Relaxed surfaces of HfNiAl (Imma)

Miller indices refer to the conventional cell with roughly a = 5.2 Å, b = 5.1 Å, c = 7.1 Å. A slab's termination, or an adsorbate's site, needn't be the most stable one. Unless it was free, the lattice is the bulk crystal's, which may come from another functional.

A (101) slab (8 Al, 8 Hf and 8 Ni atoms), relaxed in r2SCAN with the first 8 atoms held:
24
Lattice="5.0071 0 0 2.4664 4.3575 0 0 0 30.046" pbc="T T F"
Hf 3.993 3.788 13.157
Al 1.48 2.323 13.711
Hf 3.975 0.858 14.265
Ni 1.575 0.918 15.781
Al 2.808 3.097 15.781
Ni 5.312 3.097 15.781
Hf 4.183 0.979 17.298
Al 4.136 3.872 17.852
Al 2.579 0.044 7.392
Ni 0.109 0.027 7.792
Ni 3.814 2.26 7.792
Hf 1.288 2.211 8.864
Al 3.739 0.72 9.664
Hf 3.756 3.65 10.074
Al 5.201 1.573 11.616
Ni 2.689 1.571 11.696
Ni 6.429 3.745 11.696
Hf 1.628 2.409 18.418
Al 3.056 0.322 19.906
Ni 0.513 0.302 19.98
Ni 4.252 2.477 19.98
Hf 1.749 2.48 21.418
Al 4.274 1.033 22.204
Hf 4.216 3.918 22.31

A (211) slab (20 Al, 20 Hf and 20 Ni atoms), relaxed in r2SCAN:
60
Lattice="5.0071 0 0 -0.4535 16.5533 0 0 0 25.8999" pbc="T T F"
Ni 3.921 1.901 8.028
Al 0.189 3.92 8.432
Hf 3.576 6.388 8.451
Al 1.097 7.907 8.467
Hf 0.807 14.541 8.461
Al 3.29 16.104 8.475
Al 2.359 12.067 8.558
Hf 1.329 1.157 8.784
Ni 2.709 3.816 8.836
Hf 3.67 9.397 8.914
Ni -0.085 12.005 8.912
Ni 1.245 5.682 9.718
Ni 3.492 13.933 9.708
Hf 3.813 1.86 10.482
Hf 1.062 10.172 10.493
Ni -0.1 7.554 10.723
Al -0.307 15.822 10.746
Al 1.285 3.391 10.762
Al 2.385 7.572 10.775
Al 3.53 11.647 10.822
Ni 2.205 15.806 10.77
Hf 3.82 4.954 11.013
Hf 1.077 13.202 11.06
Ni 1.378 1.145 11.821
Ni 3.67 9.412 11.875
Hf 1.254 5.639 12.695
Hf 3.53 13.927 12.699
Al 2.623 3.047 12.928
Ni 0.119 3.055 12.927
Al 3.757 7.181 12.95
Al 1.027 15.457 12.95
Al -0.116 11.315 12.972
Ni 2.388 11.307 12.973
Hf 3.984 0.434 13.201
Hf 1.254 8.723 13.205
Ni 3.844 4.949 14.025
Ni 1.129 13.216 14.079
Hf 1.431 1.159 14.839
Hf 3.694 9.407 14.887
Al 3.984 2.714 15.078
Al 0.122 6.789 15.125
Al 1.223 10.971 15.138
Ni -0.151 15.109 15.13
Ni 2.607 6.807 15.177
Al 2.361 15.093 15.154
Hf 1.446 4.189 15.407
Hf 3.702 12.501 15.418
Ni 4.022 0.428 16.192
Ni 1.262 8.679 16.182
Ni 2.592 2.356 16.988
Hf 3.845 4.965 16.986
Ni -0.201 10.545 17.064
Hf 1.178 13.205 17.116
Al 0.148 2.294 17.342
Al 1.41 6.454 17.433
Hf 3.939 7.973 17.449
Al 3.771 14.811 17.425
Hf 1.247 16.373 17.439
Al 2.319 10.441 17.468
Ni 3.593 12.461 17.872

A (011) slab (8 Al, 8 Hf and 8 Ni atoms), relaxed in r2SCAN with the first 8 atoms held:
24
Lattice="5.0071 0 0 -2.3511 4.4208 0 0 0 29.7596" pbc="T T F"
Ni -0.074 3.053 12.056
Hf 2.325 1.611 12.531
Al -0.169 1.606 14.097
Ni -1.345 3.816 14.097
Al 1.159 3.816 14.097
Hf 2.343 1.6 15.663
Ni 4.743 0.159 16.137
Hf -0.215 3.138 16.612
Hf 0.069 2.966 7.598
Ni 2.51 1.5 7.982
Hf 4.858 0.089 8.491
Al 2.367 0.088 10.019
Ni 1.178 2.301 9.983
Al 3.689 2.29 10.019
Hf 4.88 0.077 11.588
Ni 3.464 0.927 18.149
Al 0.949 0.931 18.196
Al 2.28 3.146 18.196
Hf -0.225 3.144 19.766
Ni 2.254 1.654 20.187
Hf 4.543 0.279 20.807
Ni 0.829 2.51 21.972
Al 2.027 0.287 22.298
Al 3.354 2.497 22.298

A (110) slab (16 Al, 16 Hf and 16 Ni atoms), relaxed in r2SCAN:
48
Lattice="6.9457 0 0 0 7.2139 0 0 0 29.4243" pbc="T T F"
Hf 4.393 2.438 7.812
Al 1.729 1.737 8.317
Al 5.241 5.236 8.328
Ni 3.751 7.13 8.631
Ni 6.823 3.234 8.653
Hf 2.438 4.476 9.14
Hf 6.128 0.67 9.369
Ni 6.909 5.24 10.226
Al 1.772 7.092 10.163
Ni 3.456 1.712 10.252
Al 5.106 3.504 10.273
Hf 0.955 2.568 11.084
Hf 4.356 6.167 11.089
Al 5.219 1.627 12.021
Al 1.735 5.238 11.976
Ni 6.943 7.042 11.995
Ni 3.468 3.438 12.05
Hf 2.527 0.717 12.92
Hf 6.026 4.331 12.91
Ni 0.002 1.589 13.815
Al 1.724 3.409 13.81
Ni 3.462 5.218 13.816
Al 5.205 7.005 13.808
Hf 4.397 2.493 14.703
Hf 0.924 6.084 14.722
Al 1.732 1.573 15.616
Ni 6.935 3.359 15.608
Al 5.197 5.168 15.614
Ni 3.475 6.989 15.61
Hf 6 0.647 16.505
Hf 2.553 4.246 16.514
Ni 3.47 1.536 17.429
Al 5.208 3.34 17.449
Ni 6.941 5.139 17.374
Al 1.747 6.95 17.403
Hf 0.883 2.41 18.336
Hf 4.428 6.01 18.341
Ni 3.436 3.338 19.199
Al 1.633 5.073 19.151
Ni 6.929 6.865 19.173
Al 5.244 1.485 19.262
Hf 2.656 0.693 20.055
Hf 5.911 4.102 20.285
Ni 0.278 1.448 20.794
Ni 3.35 5.344 20.772
Al 1.768 3.342 21.097
Al 5.201 6.841 21.108
Hf 0.92 6.139 21.612

A (103) slab (20 Al, 20 Hf and 20 Ni atoms), relaxed in r2SCAN:
60
Lattice="8.8468 0 0 -2.876 9.6696 0 0 0 25.5609" pbc="T T F"
Al 3.799 7.715 7.538
Al 2.881 2.165 8.402
Al 1.412 7.011 8.446
Hf 0.716 4.142 8.475
Hf -0.804 8.991 8.452
Hf 3.617 5.032 8.744
Hf 5.041 0.17 8.768
Ni 7.064 2.178 8.828
Ni 6.39 4.441 8.824
Ni 5.683 6.993 8.771
Ni 4.987 9.349 8.774
Al 0.533 1.476 9.535
Al -0.918 6.305 9.511
Hf 4.936 2.781 10.396
Hf 3.494 7.618 10.462
Ni 2.692 0.808 10.636
Ni 1.98 3.21 10.627
Ni 1.261 5.644 10.618
Ni 0.54 8.052 10.632
Al 7.15 0.799 10.766
Al 5.701 5.652 10.753
Hf -1.008 3.647 10.864
Hf -2.408 8.497 10.868
Al 4.866 0.127 11.709
Al 3.425 4.969 11.701
Hf -0.939 6.298 12.502
Hf 0.481 1.461 12.555
Ni 6.345 1.887 12.78
Al 1.201 4.301 12.77
Ni 5.625 4.306 12.772
Ni 4.907 6.722 12.78
Al -0.234 9.142 12.79
Ni 4.189 9.138 12.789
Hf 3.361 2.313 13.006
Hf 1.905 7.146 13.059
Al -1.023 3.647 13.852
Al -2.458 8.474 13.86
Hf 4.85 0.127 14.697
Hf 3.374 4.947 14.693
Al 5.539 2.975 14.795
Al 4.112 7.792 14.808
Ni 1.863 0.564 14.933
Ni 1.151 2.966 14.925
Ni 0.426 5.392 14.929
Ni -0.294 7.8 14.943
Hf 6.32 5.825 15.099
Hf 7.754 0.993 15.165
Al 3.31 2.298 16.025
Al 1.885 7.138 16.05
Ni 5.626 1.597 16.733
Ni 3.423 9.003 16.737
Hf 7.649 3.604 16.793
Ni 4.827 4.095 16.787
Ni 4.131 6.451 16.79
Hf 6.197 8.411 16.816
Hf 1.771 4.453 17.109
Al -0.446 6.433 17.115
Hf 0.251 9.302 17.086
Al 0.962 1.609 17.159
Al 6.014 5.729 18.023

A (100) slab (20 Al, 20 Hf and 20 Ni atoms), relaxed in r2SCAN:
60
Lattice="6.9457 0 0 0 10.0882 0 0 0 27.8932" pbc="T T F"
Al 1.895 8.832 7.55
Al 5.051 6.299 7.554
Hf 0.938 6.323 8.718
Hf 6.007 8.808 8.721
Hf 1.069 1.218 8.796
Hf 5.876 3.828 8.799
Ni 3.474 7.568 8.944
Ni 3.447 0.001 9.101
Ni 3.497 5.046 9.1
Ni 3.471 2.523 9.247
Al 5.361 1.246 9.945
Al 1.583 3.801 9.951
Al 5.312 6.342 10.11
Al 1.636 8.788 10.104
Hf 2.555 6.305 11.33
Hf 4.393 8.826 11.334
Ni 0.027 0.017 11.392
Hf 2.557 1.262 11.401
Ni 0.001 2.523 11.395
Hf 4.383 3.777 11.399
Ni 6.919 5.027 11.408
Ni 6.944 7.566 11.429
Al 5.231 1.252 12.635
Al 1.726 3.791 12.646
Al 5.18 6.316 12.678
Al 1.755 8.815 12.666
Ni 3.473 0.002 13.922
Ni 3.472 2.524 13.917
Hf 6.042 3.783 13.947
Hf 0.917 6.304 13.921
Hf 6.02 8.827 13.947
Hf 0.917 1.262 13.972
Ni 3.472 5.042 13.976
Ni 3.473 7.564 13.971
Al 5.18 1.25 15.215
Al 1.726 3.776 15.247
Al 1.755 8.84 15.227
Al 5.231 6.314 15.259
Ni 6.944 0 16.464
Ni 6.919 2.539 16.486
Hf 4.383 3.789 16.494
Ni 0.001 5.044 16.498
Hf 2.557 6.304 16.492
Ni 0.027 7.549 16.501
Hf 2.555 1.261 16.563
Hf 4.393 8.828 16.559
Al 5.312 1.225 17.783
Al 1.636 8.867 17.789
Al 1.583 3.765 17.942
Al 5.361 6.32 17.948
Ni 3.471 5.043 18.646
Ni 3.497 2.52 18.793
Ni 3.447 7.565 18.792
Ni 3.474 10.087 18.949
Hf 5.876 3.739 19.094
Hf 1.069 6.348 19.097
Hf 0.938 1.243 19.175
Hf 6.007 8.847 19.172
Al 5.051 1.267 20.339
Al 1.895 8.823 20.344

A (001) slab (20 Al, 20 Hf and 20 Ni atoms), relaxed in r2SCAN:
60
Lattice="5.0441 0 0 0 10.3145 0 0 0 32.3644" pbc="T T F"
Ni 2.577 0 7.817
Ni 4.989 0 7.817
Hf 3.783 2.461 8.438
Hf 3.783 7.854 8.439
Al 1.261 3.885 9.146
Al 1.261 6.429 9.146
Al 1.261 1.314 9.33
Al 1.261 9.002 9.33
Hf 3.783 5.157 10.015
Hf 3.783 0.001 10.098
Ni 2.531 2.615 10.943
Ni 5.035 2.615 10.943
Ni 2.532 7.699 10.94
Ni 5.035 7.699 10.94
Hf 1.261 5.156 11.835
Hf 1.261 0.002 11.965
Al 3.783 1.304 12.724
Al 3.783 3.874 12.701
Al 3.783 6.44 12.697
Al 3.783 9.012 12.718
Hf 1.261 2.614 13.53
Hf 1.261 7.7 13.525
Ni 0.002 5.159 14.433
Ni 2.52 5.159 14.433
Ni 2.524 10.313 14.449
Ni 5.042 10.313 14.449
Hf 3.783 2.569 15.382
Hf 3.783 7.746 15.363
Al 1.261 1.291 16.183
Al 1.261 3.868 16.182
Al 1.261 6.445 16.181
Al 1.261 9.025 16.182
Hf 3.783 5.167 16.982
Hf 3.783 10.305 17.002
Ni 0.002 2.577 17.931
Ni 2.52 2.577 17.931
Ni 2.524 7.737 17.915
Ni 5.042 7.737 17.915
Hf 1.261 0.035 18.839
Hf 1.261 5.122 18.835
Al 3.783 6.432 19.64
Al 3.783 9.038 19.646
Al 3.783 1.296 19.668
Al 3.783 3.861 19.663
Hf 1.261 7.734 20.399
Hf 1.261 2.58 20.529
Ni 2.532 0.036 21.424
Ni 5.035 0.036 21.424
Ni 2.531 5.121 21.421
Ni 5.035 5.121 21.421
Hf 3.783 2.579 22.35
Hf 3.783 7.735 22.267
Al 1.261 6.422 23.035
Al 1.261 9.048 23.035
Al 1.261 1.307 23.218
Al 1.261 3.851 23.218
Hf 3.783 5.275 23.926
Hf 3.783 10.196 23.925
Ni 2.577 7.736 24.547
Ni 4.989 7.736 24.547

A (121) slab (20 Al, 20 Hf and 20 Ni atoms), relaxed in r2SCAN:
60
Lattice="8.6511 0 0 2.5021 9.6966 0 0 0 25.7698" pbc="T T F"
Al 3.389 6.851 7.585
Hf 6.598 0.642 8.408
Hf 7.859 5.619 8.373
Al 3.613 0.14 8.527
Al 4.875 4.933 8.508
Ni 9.987 7.347 8.646
Ni 8.78 2.407 8.73
Ni 5.534 7.343 8.72
Ni 4.434 2.389 8.833
Hf 2.004 4.51 8.845
Hf 3.278 9.48 8.849
Al 6.561 3.298 9.587
Al 7.737 8.128 9.626
Hf 2.289 1.95 10.404
Hf 3.513 6.826 10.422
Ni 8.659 3.945 10.714
Al 9.258 6.346 10.74
Ni 9.891 8.782 10.712
Al 8.009 1.499 10.781
Ni 4.354 3.939 10.751
Ni 5.606 8.792 10.766
Hf 5.128 1.04 11.02
Hf 6.365 5.891 10.978
Al 2.162 4.569 11.782
Al 3.421 9.431 11.806
Hf 6.606 3.312 12.584
Hf 7.855 8.145 12.608
Ni 3.092 0.393 12.893
Ni 7.403 0.386 12.886
Al 3.7 2.824 12.885
Ni 4.308 5.255 12.877
Ni 8.648 5.262 12.884
Al 4.951 7.672 12.885
Hf 0.794 2.336 13.186
Hf 2.047 7.199 13.162
Al 5.238 1.078 13.987
Al 6.481 5.914 13.964
Hf 2.272 4.607 14.75
Hf 3.538 9.453 14.792
Ni 3.046 1.708 15.019
Al 8.043 4.148 14.989
Ni 4.296 6.553 15.003
Al 9.295 8.998 15.03
Ni 7.392 1.703 15.056
Ni 8.662 6.562 15.057
Hf 6.39 8.518 15.348
Hf 5.111 3.697 15.366
Al 2.165 7.216 16.144
Al 0.839 2.349 16.182
Hf 5.396 1.137 16.925
Ni 2.966 3.259 16.936
Hf 6.624 5.864 16.92
Ni 7.271 3.241 17.04
Ni 4.368 8.001 17.05
Ni 8.566 7.997 17.124
Al 3.787 5.508 17.243
Al 2.525 0.715 17.262
Hf 8.192 0.028 17.397
Hf 9.453 5.006 17.362
Al 6.513 8.493 18.185

A (301) slab (28 Al, 28 Hf and 28 Ni atoms), relaxed in r2SCAN with the first 34 atoms held:
84
Lattice="10.0882 0 0 2.5221 10.733 0 0 0 26.6812" pbc="T T F"
Al 1.261 0.756 11.061
Al 6.305 0.756 11.061
Hf 3.783 7.024 11.284
Hf 8.827 7.024 11.284
Al 3.783 4.127 11.895
Al 8.827 4.127 11.895
Ni 2.522 9.494 11.895
Ni 5.044 9.494 11.895
Ni 7.566 9.494 11.895
Ni 10.088 9.494 11.895
Hf 3.783 1.231 12.506
Hf 8.827 1.231 12.506
Al 6.305 7.499 12.729
Al 11.349 7.499 12.729
Hf 1.261 3.034 12.952
Hf 6.305 3.034 12.952
Al 1.261 0.137 13.564
Al 6.305 0.137 13.564
Ni 2.522 5.503 13.564
Ni 5.044 5.503 13.564
Ni 7.566 5.503 13.564
Ni 10.088 5.503 13.564
Hf 3.783 7.973 14.175
Hf 8.827 7.973 14.175
Al 3.783 3.508 14.398
Al 8.827 3.508 14.398
Hf 6.305 9.776 14.621
Hf 11.349 9.776 14.621
Ni 2.522 1.513 15.232
Ni 5.044 1.513 15.232
Ni 7.566 1.513 15.232
Ni 10.088 1.513 15.232
Al 6.305 6.879 15.232
Al 11.349 6.879 15.232
Al 11.341 8.513 7.736
Al 6.315 8.47 7.755
Hf 3.786 2.415 7.853
Hf 1.321 4.209 8.132
Hf 6.245 4.265 8.1
Al 1.269 1.321 8.451
Al 6.304 1.354 8.46
Ni 7.58 6.636 8.804
Ni 2.502 6.698 8.847
Ni 5.055 6.675 8.817
Ni 10.078 6.663 8.835
Hf 3.759 9.154 9.076
Hf 8.85 9.17 9.077
Al 8.828 4.639 9.325
Al 3.78 4.743 9.359
Hf 8.828 0.363 9.576
Hf 3.783 0.16 9.66
Ni 2.515 2.74 10.247
Ni 7.542 2.754 10.245
Ni 10.112 2.752 10.235
Ni 5.047 2.739 10.258
Al 6.315 8.137 10.28
Al 11.34 8.227 10.271
Hf 1.251 5.264 10.847
Hf 6.309 5.233 10.855
Hf 1.291 3.97 15.894
Hf 6.274 4.003 15.879
Al 3.784 10.312 16.062
Al 8.827 10.256 16.084
Hf 8.836 5.707 16.259
Hf 3.777 5.845 16.403
Ni 2.528 8.32 16.732
Ni 5.032 8.316 16.734
Ni 7.596 8.271 16.875
Ni 10.063 8.275 16.877
Al 3.769 2.666 16.992
Al 8.845 2.74 17.023
Hf 6.306 10.529 17.55
Hf 11.351 10.564 17.539
Hf 1.252 1.717 17.94
Hf 6.316 1.785 17.859
Al 6.2 6.51 17.876
Al 11.453 6.506 17.873
Ni 2.464 4.338 18.092
Ni 5.087 4.347 18.08
Ni 7.562 4.53 18.128
Ni 10.096 4.531 18.144
Al 3.773 9.54 18.528
Al 8.839 9.815 18.719
Hf 8.828 7.024 18.837

A (112) slab (20 Al, 20 Hf and 20 Ni atoms), relaxed in r2SCAN with the first 16 atoms held:
60
Lattice="5.0071 0 0 -0.2305 14.426 0 0 0 27.5073" pbc="T T F"
Ni 2.73 3.491 12.503
Al 0.169 7.098 12.503
Ni 2.615 10.704 12.503
Al 0.054 14.311 12.503
Hf 0.331 2.571 13.71
Hf 0.215 9.784 13.71
Hf 2.779 0.766 13.797
Al 1.497 5.275 13.754
Ni 4.001 5.275 13.754
Hf 2.664 7.979 13.797
Al 1.382 12.488 13.754
Ni 3.885 12.488 13.754
Al 2.825 3.453 15.004
Ni 0.264 7.059 15.004
Al 2.71 10.666 15.004
Ni 0.149 14.272 15.004
Al 4.668 14.419 7.651
Ni 2.48 10.348 7.792
Al 1.239 12.512 8.588
Hf 0.016 2.659 8.728
Al 1.18 5.431 8.729
Hf 0.023 9.87 8.727
Hf 2.463 0.769 8.849
Hf 2.557 8.002 8.854
Ni 3.75 12.461 8.897
Ni 3.756 5.357 9.055
Al 2.53 3.491 9.934
Ni 0.094 7.265 9.893
Al 2.488 10.728 10.083
Ni 0.034 14.286 10.074
Al 3.943 1.681 11.216
Hf 2.657 6.219 11.197
Hf 2.572 13.407 11.178
Ni 1.441 1.714 11.268
Hf 0.073 4.358 11.276
Ni 1.375 8.905 11.257
Al 3.874 8.927 11.274
Hf 0.019 11.64 11.284
Al 4.158 1.638 16.235
Hf 2.93 6.156 16.199
Ni 1.527 8.859 16.218
Hf 2.739 13.345 16.249
Ni 1.645 1.625 16.286
Hf 0.354 4.343 16.312
Al 4.034 8.852 16.273
Hf 0.185 11.539 16.359
Al 0.478 7.028 17.419
Ni 2.731 10.642 17.443
Ni 2.9 3.362 17.581
Al 0.252 14.285 17.556
Ni 4.259 5.262 18.529
Hf 0.426 2.641 18.606
Ni 4 12.483 18.556
Hf 2.981 0.684 18.656
Hf 0.478 9.666 18.742
Al 1.802 5.188 18.841
Hf 2.964 7.869 18.817
Al 1.512 12.384 18.86
Ni 0.571 7.29 19.715
Al 3.105 10.604 19.873

A (013) slab (20 Al, 20 Hf and 20 Ni atoms), relaxed in r2SCAN:
60
Lattice="5.1573 0 0 0 16.6503 0 0 0 25.5209" pbc="T T F"
Ni 0 2.328 7.907
Hf 2.579 6.061 8.403
Hf 0 14.379 8.411
Al 1.296 0.362 8.548
Al 3.861 0.362 8.548
Al 1.275 8.7 8.583
Al 3.882 8.7 8.583
Ni 0 4.539 8.677
Ni 2.579 12.725 8.708
Hf 2.579 3.062 8.796
Hf 0 11.425 8.868
Ni 0 6.864 9.626
Ni 2.579 15.173 9.572
Hf 0 2.383 10.345
Hf 2.579 10.725 10.338
Ni 2.579 0.826 10.655
Al 1.296 4.974 10.695
Al 3.861 4.974 10.695
Ni 0 9.177 10.661
Al 1.286 13.307 10.694
Al 3.871 13.307 10.694
Hf 2.579 7.628 10.971
Hf 0 15.943 10.965
Ni 2.579 3.116 11.692
Ni 0 11.449 11.697
Hf 0 6.97 12.39
Hf 2.579 15.28 12.401
Al 1.292 1.252 12.755
Al 3.865 1.252 12.755
Ni 2.579 5.428 12.76
Al 1.292 9.604 12.765
Al 3.865 9.604 12.765
Ni 0 13.753 12.76
Hf 0 3.885 13.131
Hf 2.579 12.226 13.12
Ni 2.579 7.74 13.829
Ni 0 16.057 13.824
Hf 2.579 3.228 14.55
Hf 0 11.563 14.556
Al 1.296 5.881 14.826
Al 3.861 5.881 14.826
Al 1.286 14.199 14.827
Al 3.871 14.199 14.827
Ni 0 1.679 14.86
Ni 2.579 10.029 14.866
Hf 2.579 0.13 15.183
Hf 0 8.473 15.176
Ni 0 3.991 15.895
Ni 2.579 12.333 15.949
Hf 2.579 7.793 16.725
Hf 0 16.081 16.653
Ni 0 6.317 16.844
Ni 2.579 14.78 16.813
Al 1.275 2.155 16.938
Al 3.882 2.155 16.938
Al 1.296 10.493 16.972
Al 3.861 10.493 16.972
Hf 2.579 4.794 17.118
Hf 0 13.126 17.109
Ni 0 8.527 17.614
